Relaxed surfaces of Y3Ni13Ru2 (Cmmm)

Miller indices refer to the conventional cell with roughly a = 14.8 Å, b = 8.5 Å, c = 4.0 Å. A slab's termination, or an adsorbate's site, needn't be the most stable one. Unless it was free, the lattice is the bulk crystal's, which may come from another functional.

A (110) slab (26 Ni, 4 Ru and 6 Y atoms, net moment 16.2 μB), relaxed in r2SCAN with the first 12 atoms held:
36
Lattice="3.9684 0 0 0 8.5049 0 0 0 28.8199" pbc="T T F"
Ru 1.984 6.408 12.541
Ni 1.984 2.111 12.585
Ni 1.984 0.028 13.786
Ni 0 1.428 13.807
Y 0 4.227 13.799
Ni 0 7.094 13.805
Ni 1.984 2.124 15.013
Ni 1.984 6.376 15.013
Y 0 0.02 16.226
Ni 0 2.819 16.218
Ni 1.984 4.219 16.239
Ni 0 5.658 16.22
Ni 1.984 2.04 7.713
Ni 1.984 6.307 7.775
Ni 0 1.248 8.741
Ni 0 7.08 8.84
Y 0 4.2 8.899
Ni 1.984 8.421 8.924
Ru 1.984 2.115 10.078
Ni 1.984 6.344 10.104
Y 0 0.02 11.325
Ni 0 5.635 11.3
Ni 0 2.846 11.37
Ni 1.984 4.228 11.357
Ni 1.984 2.151 17.472
Ru 1.984 6.35 17.494
Ni 0 1.392 18.648
Ni 1.984 0.027 18.692
Y 0 4.217 18.653
Ni 0 7.092 18.712
Ru 1.984 2.152 20.012
Ni 1.984 6.438 19.972
Y 0 0.008 20.987
Ni 1.984 4.343 21.005
Ni 0 5.581 20.98
Ni 0 3.005 21.132

A (110) slab (52 Ni, 8 Ru and 12 Y atoms, net moment 32.1 μB), relaxed in r2SCAN:
72
Lattice="7.9368 0 0 0 8.5049 0 0 0 30.0253" pbc="T T F"
Ni 5.953 2.033 7.755
Ni 5.953 6.308 7.831
Ni 0.008 1.235 8.811
Ni 3.96 1.235 8.811
Ni 3.978 7.113 8.935
Ni 7.927 7.113 8.935
Y 4.056 4.208 8.965
Y 7.849 4.208 8.965
Ni 1.984 8.389 8.995
Ni 5.953 8.431 8.953
Ru 1.984 2.076 10
Ni 1.984 6.311 10.029
Ru 5.953 2.119 10.104
Ni 5.953 6.358 10.144
Ni 1.984 4.21 11.303
Ni 0.004 5.641 11.304
Ni 3.965 5.641 11.304
Y 0 0.023 11.352
Y 3.968 0.023 11.352
Ni 0.004 2.85 11.377
Ni 3.964 2.85 11.377
Ni 5.953 4.231 11.385
Ni 1.984 2.089 12.54
Ru 1.984 6.396 12.499
Ni 5.953 2.103 12.598
Ru 5.953 6.416 12.571
Ni 1.984 0.018 13.766
Ni 5.953 0.032 13.812
Ni 0.001 1.436 13.811
Ni 3.968 1.436 13.811
Y 0.002 4.232 13.8
Y 3.967 4.232 13.8
Ni 0.001 7.086 13.808
Ni 3.968 7.086 13.808
Ni 1.984 2.12 14.99
Ni 5.953 2.128 15.035
Ni 1.984 6.363 14.98
Ni 5.953 6.389 15.045
Y 3.97 0.016 16.225
Y 7.935 0.016 16.225
Ni -0.001 2.812 16.214
Ni 3.969 2.812 16.214
Ni 1.984 4.216 16.213
Ni -0.001 5.666 16.217
Ni 3.969 5.666 16.217
Ni 5.953 4.229 16.259
Ni 1.984 2.145 17.428
Ni 5.953 2.159 17.485
Ru 1.984 6.337 17.454
Ru 5.953 6.357 17.526
Ni 1.984 0.016 18.64
Ni 3.973 1.397 18.648
Ni 7.932 1.397 18.648
Ni 5.953 0.037 18.722
Y 0 4.225 18.673
Y 3.968 4.225 18.673
Ni 3.972 7.111 18.722
Ni 7.933 7.111 18.722
Ru 1.984 2.129 19.921
Ni 1.984 6.394 19.881
Ru 5.953 2.172 20.025
Ni 5.953 6.442 19.997
Ni 5.953 4.363 21.03
Y 0.088 0.039 21.06
Y 3.88 0.039 21.06
Ni 1.984 4.321 21.073
Ni 0.01 5.639 21.09
Ni 3.959 5.639 21.09
Ni 3.977 3.013 21.214
Ni 7.929 3.013 21.214
Ni 1.984 6.444 22.195
Ni 1.984 2.214 22.27

A (310) slab (39 Ni, 6 Ru and 9 Y atoms, net moment 25.6 μB), relaxed in r2SCAN with the first 18 atoms held:
54
Lattice="3.9684 0 0 0 14.7253 0 0 0 26.6827" pbc="T T F"
Ni 0 2.481 11.928
Ni 0 7.35 11.902
Ni 0 12.256 11.907
Ni 1.984 1.257 12.61
Ni 1.984 3.685 12.624
Ni 1.984 6.114 12.639
Ni 1.984 11.048 12.624
Ru 1.984 13.52 12.594
Ru 1.984 8.576 12.655
Ni 0 0.021 13.346
Ni 0 4.89 13.32
Ni 0 9.84 13.341
Y 0 2.471 14.727
Ni 1.984 4.911 14.72
Ni 1.984 0.003 14.75
Y 0 7.365 14.75
Ni 1.984 9.82 14.78
Y 0 12.26 14.774
Ni 0 4.847 7.826
Ni 0 14.628 7.815
Ni 0 9.886 7.899
Ru 1.984 1.26 8.332
Ru 1.984 6.209 8.301
Ni 1.984 8.703 8.41
Ni 1.984 11.059 8.433
Ni 1.984 3.777 8.495
Ni 1.984 13.55 8.496
Ni 0 12.287 8.825
Ni 0 2.542 8.907
Ni 0 7.477 8.869
Y 0 0.036 10.49
Ni 1.984 2.399 10.514
Y 0 4.939 10.519
Ni 1.984 7.334 10.459
Y 0 9.851 10.519
Ni 1.984 12.285 10.461
Ni 0 4.895 16.104
Ni 0 14.704 16.126
Ni 0 9.847 16.166
Ni 1.984 3.69 16.845
Ru 1.984 6.167 16.921
Ni 1.984 8.649 16.866
Ni 1.984 11.051 16.885
Ni 1.984 13.475 16.872
Ru 1.984 1.197 16.968
Ni 0 2.478 17.605
Ni 0 7.456 17.609
Ni 0 12.255 17.568
Y 0 4.916 18.832
Y 0 9.859 18.855
Ni 1.984 12.273 18.898
Y 0 14.663 18.88
Ni 1.984 2.5 18.961
Ni 1.984 7.447 18.952

A (100) slab (26 Ni, 4 Ru and 6 Y atoms, net moment 16.4 μB), relaxed in r2SCAN with the first 12 atoms held:
36
Lattice="3.9684 0 0 0 8.5001 0 0 0 28.8315" pbc="T T F"
Y 0 0 12.588
Ni 0 2.812 12.558
Ru 1.984 4.25 12.597
Ni 0 5.688 12.558
Ni 1.984 2.11 13.815
Ni 1.984 6.39 13.815
Ni 1.984 0 15.017
Ni 0 1.392 15.017
Y 0 4.25 15.017
Ni 0 7.108 15.017
Ni 1.984 2.11 16.219
Ni 1.984 6.39 16.219
Y 0 0 7.82
Ni 0 2.968 7.802
Ni 1.984 4.25 7.832
Ni 0 5.532 7.802
Ni 1.984 2.131 8.817
Ni 1.984 6.369 8.817
Ru 1.984 0 10.012
Ni 0 1.46 10.111
Ni 0 7.04 10.111
Y 0 4.25 10.151
Ni 1.984 2.113 11.327
Ni 1.984 6.387 11.327
Ru 1.984 4.25 17.437
Y 0 0 17.482
Ni 0 2.801 17.465
Ni 0 5.699 17.465
Ni 1.984 2.115 18.702
Ni 1.984 6.385 18.702
Y 0 4.25 19.894
Ni 0 1.41 19.976
Ni 0 7.09 19.976
Ru 1.984 0 20.077
Ni 1.984 2.218 21.047
Ni 1.984 6.282 21.047

A (010) slab (39 Ni, 6 Ru and 9 Y atoms, net moment 26.8 μB), relaxed in r2SCAN with the first 18 atoms held:
54
Lattice="3.9684 0 0 0 14.7336 0 0 0 26.6585" pbc="T T F"
Ni 1.984 0 11.9
Y 0 2.429 11.9
Ru 1.984 4.947 11.9
Y 0 7.367 11.9
Ru 1.984 9.787 11.9
Y 0 12.305 11.9
Ni 0 0 13.292
Ni 0 4.908 13.338
Ni 0 9.825 13.338
Ni 1.984 1.202 14.01
Ni 1.984 3.683 14.025
Ni 1.984 6.165 14.04
Ni 1.984 8.569 14.04
Ni 1.984 11.05 14.025
Ni 1.984 13.532 14.01
Ni 0 2.458 14.712
Ni 0 12.275 14.712
Ni 0 7.367 14.758
Y 0 0 7.721
Ru 1.984 2.436 7.653
Ni 1.984 7.367 7.696
Ru 1.984 12.298 7.653
Y 0 4.903 7.768
Y 0 9.831 7.768
Ni 0 2.433 9.045
Ni 0 7.367 9.02
Ni 0 12.301 9.045
Ni 1.984 6.147 9.735
Ni 1.984 8.586 9.735
Ni 1.984 1.198 9.775
Ni 1.984 3.676 9.764
Ni 1.984 11.058 9.764
Ni 1.984 13.536 9.775
Ni 0 0 10.499
Ni 0 4.919 10.459
Ni 0 9.815 10.459
Y 0 0 16.126
Y 0 4.93 16.114
Y 0 9.803 16.114
Ru 1.984 2.447 16.189
Ni 1.984 7.367 16.201
Ru 1.984 12.286 16.189
Ni 0 7.367 17.817
Ni 0 2.465 17.969
Ni 0 12.269 17.969
Ni 1.984 1.175 18.216
Ni 1.984 3.774 18.183
Ni 1.984 6.129 18.198
Ni 1.984 8.604 18.198
Ni 1.984 10.959 18.183
Ni 1.984 13.558 18.216
Ni 0 0 18.733
Ni 0 4.944 18.716
Ni 0 9.79 18.716

A (331) slab (65 Ni, 10 Ru and 15 Y atoms, net moment 45 μB), relaxed in r2SCAN with the first 21 atoms held:
90
Lattice="8.5049 0 0 -4.2572 13.9979 0 0 0 25.7374" pbc="T T F"
Ni 0.028 2.979 11.825
Ni 4.219 7.644 11.825
Ni -0.005 12.31 11.825
Ni 2.137 8.276 12.846
Ni 1.428 1.302 12.887
Y 4.227 1.298 12.88
Ni 7.094 1.301 12.885
Ni 2.124 3.624 12.869
Ni 6.376 3.624 12.869
Y 0.02 5.95 12.857
Ni 2.819 5.945 12.85
Ni 5.658 5.946 12.852
Ru -2.161 8.299 12.884
Ni -1.409 10.632 12.883
Ni 1.4 10.614 12.854
Y 4.248 10.623 12.869
Ru 2.151 12.947 12.854
Ni -2.146 12.97 12.891
Ni 4.219 4.269 13.912
Ni -0.005 8.935 13.912
Ni 4.276 13.602 13.913
Ni -0.01 0.452 7.918
Ru 2.12 1.111 8.68
Ni 6.425 1.05 8.739
Ni 2.961 3.446 8.725
Ni 5.503 3.467 8.706
Ru 6.392 5.709 8.687
Ni -1.308 8.06 8.693
Ni -2.119 10.297 8.743
Ni -2.926 12.674 8.657
Ni 2.895 12.669 8.729
Y 0.018 3.304 8.769
Ni 2.195 5.692 8.819
Ni 1.349 8.066 8.776
Ni 2.054 10.332 8.785
Y 0.033 12.623 8.8
Y 4.252 7.932 8.863
Ni 4.258 1.664 9.723
Ni 0.047 6.284 9.661
Ni 4.215 10.927 9.684
Ru 6.401 2.357 10.739
Ni -2.11 7.007 10.748
Ru -2.131 11.664 10.735
Ni 2.848 0.01 10.772
Ni 2.104 2.355 10.781
Ni -1.404 4.689 10.799
Ni 1.41 4.656 10.81
Ni 2.116 6.992 10.769
Y 0.018 9.297 10.831
Ni 2.825 9.301 10.771
Ni 5.652 9.311 10.785
Ni 2.134 11.645 10.759
Y -4.245 13.994 10.788
Ni 1.392 13.979 10.764
Y 4.225 4.66 10.863
Y 0.016 2.577 14.919
Ni 2.838 2.596 14.941
Y -0.025 11.945 14.894
Ni 2.843 11.928 14.948
Ni 2.134 0.247 14.96
Ni 6.37 0.234 14.988
Ni 5.646 2.569 14.981
Ni 2.151 4.904 14.951
Ru 6.337 4.904 14.987
Ni 1.394 7.235 14.951
Ni -1.403 7.273 14.974
Y 4.232 7.257 14.955
Ni -2.149 9.599 14.976
Ru 2.122 9.578 15.003
Ni -2.829 11.943 14.963
Ni -0.017 5.59 16.014
Ni 4.281 10.317 16.043
Ni 4.194 0.947 16.053
Ni 2.053 1.505 16.924
Y -0.041 8.624 16.941
Ni -2.057 10.905 16.947
Y 4.242 13.288 16.916
Ni 1.313 3.847 17.031
Y 4.205 3.93 17.003
Ru 2.127 6.167 17.045
Ni 6.316 6.215 16.989
Ni 5.599 8.586 17.017
Ni 2.105 10.945 16.99
Ni -1.339 13.159 16.95
Ni 1.248 13.156 17.041
Ru 6.352 1.469 17.074
Ni 7.172 3.849 17.055
Ni 2.926 8.591 17.095
Ni 0.006 2.069 17.825
Ni 4.255 6.806 17.832

A (210) slab (52 Ni, 8 Ru and 12 Y atoms, net moment 34.1 μB), relaxed in r2SCAN with the first 26 atoms held:
72
Lattice="3.9684 0 0 0 22.4963 0 0 0 27.3982" pbc="T T F"
Ni 1.984 8.843 11.841
Ni 1.984 20.091 11.841
Ru 1.984 0.028 12.278
Ni 0 3.773 12.322
Y 0 11.271 12.285
Ni 0 18.77 12.317
Ni 1.984 13.668 12.74
Ni 1.984 2.443 12.76
Ni 0 1.09 13.249
Ni 1.984 4.825 13.233
Ni 0 8.56 13.217
Y 0 16.073 13.233
Ni 1.984 7.206 13.706
Ni 1.984 18.478 13.726
Ni 0 5.876 14.144
Ni 0 13.376 14.149
Ru 1.984 9.622 14.187
Y 0 20.875 14.181
Ni 1.984 0.807 14.625
Ni 1.984 12.055 14.625
Y 0 3.234 15.068
Ni 0 10.733 15.1
Ru 1.984 14.488 15.062
Ni 0 18.233 15.105
Ni 1.984 5.632 15.523
Ni 1.984 16.903 15.543
Ni 0 2.01 7.803
Ni 1.984 0.846 8.391
Ru 1.984 3.237 8.57
Ni 0 6.878 8.748
Ni 0 22.148 8.767
Ni 1.984 16.857 9.125
Ni 1.984 5.696 9.193
Ni 0 4.42 9.346
Ru 1.984 8.113 9.487
Y 0 19.298 9.606
Ni 0 11.784 9.712
Ni 1.984 10.524 10.03
Ni 1.984 21.625 9.971
Ni 0 9.235 10.277
Ni 0 16.441 10.37
Y 0 1.702 10.498
Ni 1.984 12.827 10.508
Ni 1.984 3.986 10.919
Ni 1.984 15.235 10.956
Ni 0 13.935 11.193
Ru 1.984 17.687 11.336
Ni 0 21.421 11.346
Y 0 6.457 11.409
Ni 0 0.519 15.968
Y 0 8.018 16.014
Ni 0 15.555 16.023
Ni 1.984 19.266 16.031
Ni 1.984 10.472 16.483
Ni 1.984 21.657 16.475
Ni 0 5.334 16.85
Y 0 12.843 16.944
Ni 0 20.313 16.929
Ru 1.984 1.549 17.033
Ni 1.984 15.311 17.344
Ni 1.984 4.03 17.352
Y 0 17.698 17.719
Ni 0 2.674 17.875
Ru 1.984 6.48 17.943
Ni 0 10.163 17.946
Ni 1.984 8.891 18.221
Ni 1.984 20.091 18.236
Ni 0 7.68 18.747
Ni 1.984 11.255 18.68
Y 0 22.441 18.662
Ni 1.984 2.485 19.224
Y 0 4.84 19.463

A (510) slab (52 Ni, 8 Ru and 12 Y atoms, net moment 34.6 μB), relaxed in r2SCAN with the first 28 atoms held:
72
Lattice="3.9684 0 0 0 22.4908 0 0 0 26.4558" pbc="T T F"
Y 0 16.077 11.346
Ni 0 1.098 11.38
Ni 1.984 4.8 11.391
Ni 0 8.592 11.376
Ni 1.984 2.413 11.836
Ni 1.984 13.658 11.836
Ni 1.984 0.026 12.281
Ni 0 3.728 12.292
Y 0 11.24 12.325
Ni 0 18.724 12.295
Ru 1.984 20.095 12.731
Ni 1.984 8.845 12.793
Y 0 6.429 13.228
Ni 0 13.906 13.218
Ni 1.984 17.674 13.228
Ni 0 21.442 13.237
Ni 1.984 4.012 13.663
Ru 1.984 15.252 13.725
Y 0 1.618 14.13
Ni 0 9.129 14.164
Ni 1.984 12.831 14.175
Ni 0 16.624 14.16
Ni 1.984 10.444 14.62
Ni 1.984 21.69 14.62
Ni 0 4.265 15.08
Ni 1.984 8.057 15.065
Ni 0 11.759 15.076
Y 0 19.271 15.11
Ni 1.984 1.669 7.828
Ni 0 20.287 7.823
Y 0 12.864 7.91
Ru 1.984 21.704 8.081
Ni 1.984 10.398 8.178
Ni 0 0.56 8.562
Y 0 8.032 8.713
Ni 0 15.637 8.749
Ni 1.984 19.347 8.703
Ni 1.984 5.566 9.098
Ni 1.984 16.862 9.101
Ni 0 18.167 9.237
Ni 0 10.629 9.518
Ni 1.984 14.508 9.472
Y 0 3.195 9.559
Ru 1.984 12.078 9.871
Ni 1.984 0.785 10.018
Ni 0 5.809 10.429
Y 0 20.89 10.446
Ni 1.984 9.644 10.478
Ni 0 13.441 10.513
Ru 1.984 7.198 10.86
Ni 1.984 18.456 10.864
Ru 1.984 5.645 15.598
Ni 1.984 16.885 15.588
Ni 1.984 3.173 15.963
Ni 0 7.056 16.034
Y 0 14.493 15.983
Ni 0 21.912 16.17
Ni 1.984 12.054 16.435
Ru 1.984 0.728 16.6
Y 0 9.681 16.832
Ni 0 2.091 16.949
Ni 1.984 20.77 16.897
Ni 0 17.182 17.242
Ni 1.984 7.276 17.35
Ni 1.984 18.451 17.36
Y 0 4.776 17.714
Ni 0 12.426 17.702
Ni 1.984 15.942 17.735
Ni 0 19.718 17.671
Ni 1.984 2.528 18.226
Ru 1.984 13.596 18.339
Ni 0 15.029 18.632

A (001) slab (39 Ni, 6 Ru and 9 Y atoms, net moment 25.9 μB), relaxed in r2SCAN with the first 18 atoms held:
54
Lattice="8.5049 0 0 4.2572 7.3627 0 0 0 25.221" pbc="T T F"
Ni 4.252 0 11.618
Ru 2.096 1.209 11.618
Ni 6.394 1.253 11.618
Ni 8.477 2.455 11.618
Ni 2.129 3.681 11.618
Ni 6.381 3.681 11.618
Ni 4.286 4.908 11.618
Ni 6.368 6.109 11.618
Ru 10.666 6.153 11.618
Y 0 0 13.603
Ni 5.657 0.017 13.603
Y 4.277 2.468 13.603
Ni 7.076 2.476 13.603
Ni 9.916 2.474 13.603
Ni 2.846 4.889 13.603
Ni 5.686 4.887 13.603
Y 8.485 4.895 13.603
Ni 7.105 7.346 13.603
Ru 2.124 1.225 7.564
Ru 10.638 6.137 7.564
Ni 4.252 0 7.694
Ni 6.413 1.243 7.733
Ni 8.476 2.434 7.733
Ni 2.129 3.681 7.694
Ni 4.287 4.929 7.733
Ni 6.349 6.119 7.733
Ni 6.381 3.681 7.761
Y 0 0 9.569
Ni 2.833 0.021 9.624
Ni 1.436 2.442 9.624
Y 4.279 2.469 9.577
Y 8.483 4.894 9.577
Ni 11.326 4.921 9.624
Ni 9.929 7.342 9.624
Ni 7.088 2.455 9.672
Ni 5.674 4.907 9.672
Ni 4.252 0 15.577
Ru 2.085 1.203 15.644
Ni 6.387 1.253 15.575
Ni 8.481 2.46 15.575
Ni 2.129 3.681 15.577
Ni 6.381 3.681 15.571
Ni 4.282 4.902 15.575
Ni 6.375 6.11 15.575
Ru 10.677 6.16 15.644
Y 0 0 17.449
Y 4.28 2.469 17.371
Y 8.483 4.894 17.371
Ni 7.077 2.476 17.501
Ni 5.686 4.887 17.501
Ni 5.622 0.024 17.555
Ni 9.927 2.507 17.555
Ni 2.835 4.855 17.555
Ni 7.14 7.339 17.555

A (311) slab (52 Ni, 8 Ru and 12 Y atoms, net moment 35.8 μB), relaxed in r2SCAN with the first 30 atoms held:
72
Lattice="9.3851 0 0 2.1712 9.1261 0 0 0 26.902" pbc="T T F"
Ni 1.294 2.354 11.515
Ni 5.128 5.358 11.533
Ni 8.976 8.401 11.53
Y 0 0 12.491
Ni 4.693 0 12.491
Ru 6.646 1.514 12.512
Y 3.831 3.047 12.475
Ni 8.572 3.05 12.501
Ni 1.086 4.563 12.491
Ni 2.985 6.076 12.481
Y 7.725 6.079 12.507
Ru 4.91 7.612 12.47
Ni 6.429 3.768 13.449
Ni 2.581 0.725 13.453
Ni 10.262 6.772 13.467
Ni 1.074 2.601 13.921
Ni 4.939 5.625 13.942
Ni 8.804 8.65 13.962
Ni 5.126 1.4 14.431
Ni 9.002 4.479 14.417
Ni 3.45 7.483 14.434
Ru 1.061 0.61 15.372
Ni 3.015 2.125 15.392
Y 7.707 2.125 15.392
Ru 4.968 3.639 15.413
Y 2.153 5.172 15.376
Ni 6.894 5.175 15.402
Ni 8.793 6.688 15.392
Y 6.047 8.204 15.408
Ni 10.692 8.201 15.383
Ni 8.224 5.573 7.795
Ni 4.247 2.483 7.861
Ni 6.632 7.55 8.245
Ni 8.185 1.508 8.337
Ni 2.698 4.402 8.273
Ni 6.596 3.305 8.358
Ni 3.106 0.334 8.669
Ni 10.552 6.148 8.65
Ru 6.539 5.472 9.475
Ru 10.474 8.489 9.466
Ni 0.871 0.873 9.596
Ni 2.703 2.469 9.602
Ni 4.612 4.011 9.59
Ni 8.53 7.004 9.622
Y 3.784 7.068 9.57
Y 5.553 0.965 9.702
Y 9.306 3.928 9.713
Ni 8.173 1.579 10.638
Ni 2.527 4.689 10.585
Ni 6.407 7.705 10.569
Ni 2.747 0.476 11.014
Ni 6.629 3.495 10.98
Ni 10.488 6.552 11.057
Ni 8.598 8.903 16.345
Ni 0.873 2.835 16.368
Ni 4.737 5.849 16.422
Ni 3.264 7.744 16.828
Ni 4.972 1.679 16.878
Ni 8.722 4.708 16.863
Ni 3.467 3.655 17.32
Ni 7.227 6.619 17.287
Ni 9.07 0.51 17.461
Y 2.396 1.189 18.111
Y 9.867 7.147 18.074
Ni 6.89 1.242 18.151
Y 6.137 4.154 18.155
Ni 1.342 4.313 18.181
Ni 5.192 7.378 18.247
Ni 7.115 8.801 18.155
Ru 8.819 2.758 18.333
Ru 3.224 5.831 18.384
Ni 2.958 8.128 19.086

A (021) slab (52 Ni, 8 Ru and 12 Y atoms, net moment 35.4 μB), relaxed in r2SCAN with the first 24 atoms held:
72
Lattice="9.3851 0 0 2.18 9.1285 0 0 0 25.9629" pbc="T T F"
Ni 2.581 0.698 11.542
Ni 6.413 3.766 11.511
Ni 10.287 6.78 11.542
Ru 1.061 2.562 12.011
Ni 4.944 5.627 12.011
Ru 8.826 8.692 12.011
Ni 5.126 1.428 12.48
Ni 8.986 4.474 12.48
Ni 3.474 7.489 12.512
Ni 1.074 0.58 13.472
Ni 3.015 2.126 13.462
Y 7.707 2.126 13.462
Ni 4.955 3.672 13.451
Y 2.198 5.185 13.462
Ni 6.842 5.162 13.451
Ni 8.797 6.69 13.462
Y 6.011 8.195 13.462
Ni 10.752 8.219 13.472
Ni 0.903 2.824 14.443
Ni 4.735 5.892 14.411
Ni 8.609 8.906 14.443
Ru 4.968 1.689 14.912
Ru 8.768 4.688 14.912
Ni 3.266 7.753 14.912
Ni 0.799 0.894 7.778
Ni 2.834 2.459 7.774
Ni 4.692 3.959 7.826
Ni 6.625 5.484 7.826
Ni 8.516 6.943 7.774
Y 3.793 7.085 7.838
Ni 10.51 8.559 7.778
Y 5.487 1.066 7.875
Y 9.254 4.039 7.875
Ni 2.599 4.615 8.647
Ni 6.472 7.672 8.647
Ni 8.119 1.604 8.679
Ru 2.784 0.426 9.03
Ru 10.504 6.52 9.03
Ni 6.621 3.502 9.086
Ni 1.257 2.377 9.571
Ni 5.132 5.389 9.629
Ni 8.961 8.458 9.571
Ni 4.681 0.009 10.569
Ni 6.616 1.561 10.559
Y 3.856 3.061 10.602
Ni 8.51 3.056 10.559
Ni 10.469 4.577 10.569
Ni 3.033 6.108 10.572
Y 7.692 6.089 10.602
Ni 4.92 7.597 10.572
Y 2.193 9.112 10.569
Ni 8.998 0.491 15.35
Ni 3.44 3.561 15.355
Ni 7.303 6.61 15.355
Y 2.172 1.175 16.305
Ni 6.906 1.207 16.336
Ni 8.787 2.692 16.336
Y 6.028 4.254 16.342
Y 9.918 7.289 16.305
Ni 1.327 4.245 16.373
Ni 3.308 5.787 16.353
Ni 5.168 7.255 16.353
Ni 7.128 8.824 16.373
Ni 3.126 7.93 17.417
Ni 4.832 1.853 17.476
Ni 8.64 4.859 17.476
Ni 8.864 0.66 17.665
Ru 3.313 3.735 17.73
Ru 7.163 6.774 17.73
Ni 7.359 2.567 18.156
Ni 1.806 5.679 18.154
Ni 5.622 8.691 18.154

A (130) slab (52 Ni, 8 Ru and 12 Y atoms, net moment 36.1 μB), relaxed in r2SCAN with the first 28 atoms held:
72
Lattice="3.9684 0 0 0 22.5054 0 0 0 26.4044" pbc="T T F"
Ni 0 5.351 11.334
Y 0 12.886 11.35
Ni 1.984 1.585 11.375
Ni 0 20.363 11.376
Ru 1.984 10.414 11.825
Ni 1.984 21.729 11.829
Ni 0 0.54 12.307
Y 0 8.037 12.282
Ni 0 15.534 12.258
Ni 1.984 19.29 12.282
Ru 1.984 5.66 12.739
Ni 1.984 16.85 12.736
Y 0 3.187 13.215
Ni 0 10.723 13.23
Ni 1.984 14.489 13.19
Ni 0 18.216 13.188
Ni 1.984 0.803 13.673
Ni 1.984 12.055 13.673
Ni 0 13.388 14.117
Y 0 20.923 14.132
Ni 0 5.894 14.158
Ni 1.984 9.622 14.157
Ni 1.984 7.261 14.611
Ru 1.984 18.45 14.607
Ni 0 1.065 15.04
Ni 1.984 4.821 15.065
Ni 0 8.577 15.089
Y 0 16.074 15.065
Y 0 9.588 7.91
Ni 0 17.12 7.918
Ni 1.984 7.271 8.157
Ni 1.984 18.315 8.315
Ni 0 19.591 8.614
Y 0 4.824 8.683
Ni 1.984 16.022 8.658
Ni 0 12.366 8.755
Ru 1.984 2.422 9.044
Ni 1.984 13.584 9.102
Ni 0 14.908 9.273
Ni 1.984 11.224 9.424
Ni 0 7.438 9.488
Y 0 22.484 9.537
Ni 1.984 8.802 9.948
Ru 1.984 20.125 9.904
Ni 0 2.632 10.414
Ni 1.984 6.412 10.388
Ni 0 10.192 10.436
Y 0 17.607 10.503
Ni 1.984 15.2 10.844
Ni 1.984 4.002 10.893
Ni 1.984 2.404 15.53
Ru 1.984 13.686 15.563
Y 0 11.259 15.938
Ni 1.984 0.055 15.994
Ni 0 3.777 16.024
Ni 0 18.774 16.294
Ni 1.984 20.091 16.41
Ni 1.984 8.84 16.465
Y 0 6.479 16.908
Ni 1.984 17.599 16.861
Ni 0 21.367 16.971
Ni 0 13.998 17.335
Ni 1.984 15.295 17.345
Ru 1.984 4.022 17.38
Ni 0 16.528 17.628
Y 0 1.616 17.725
Ni 1.984 12.754 17.775
Ni 0 9.187 17.907
Ni 1.984 10.441 18.188
Ru 1.984 21.719 18.228
Ni 0 11.726 18.508
Ni 1.984 8.05 18.593
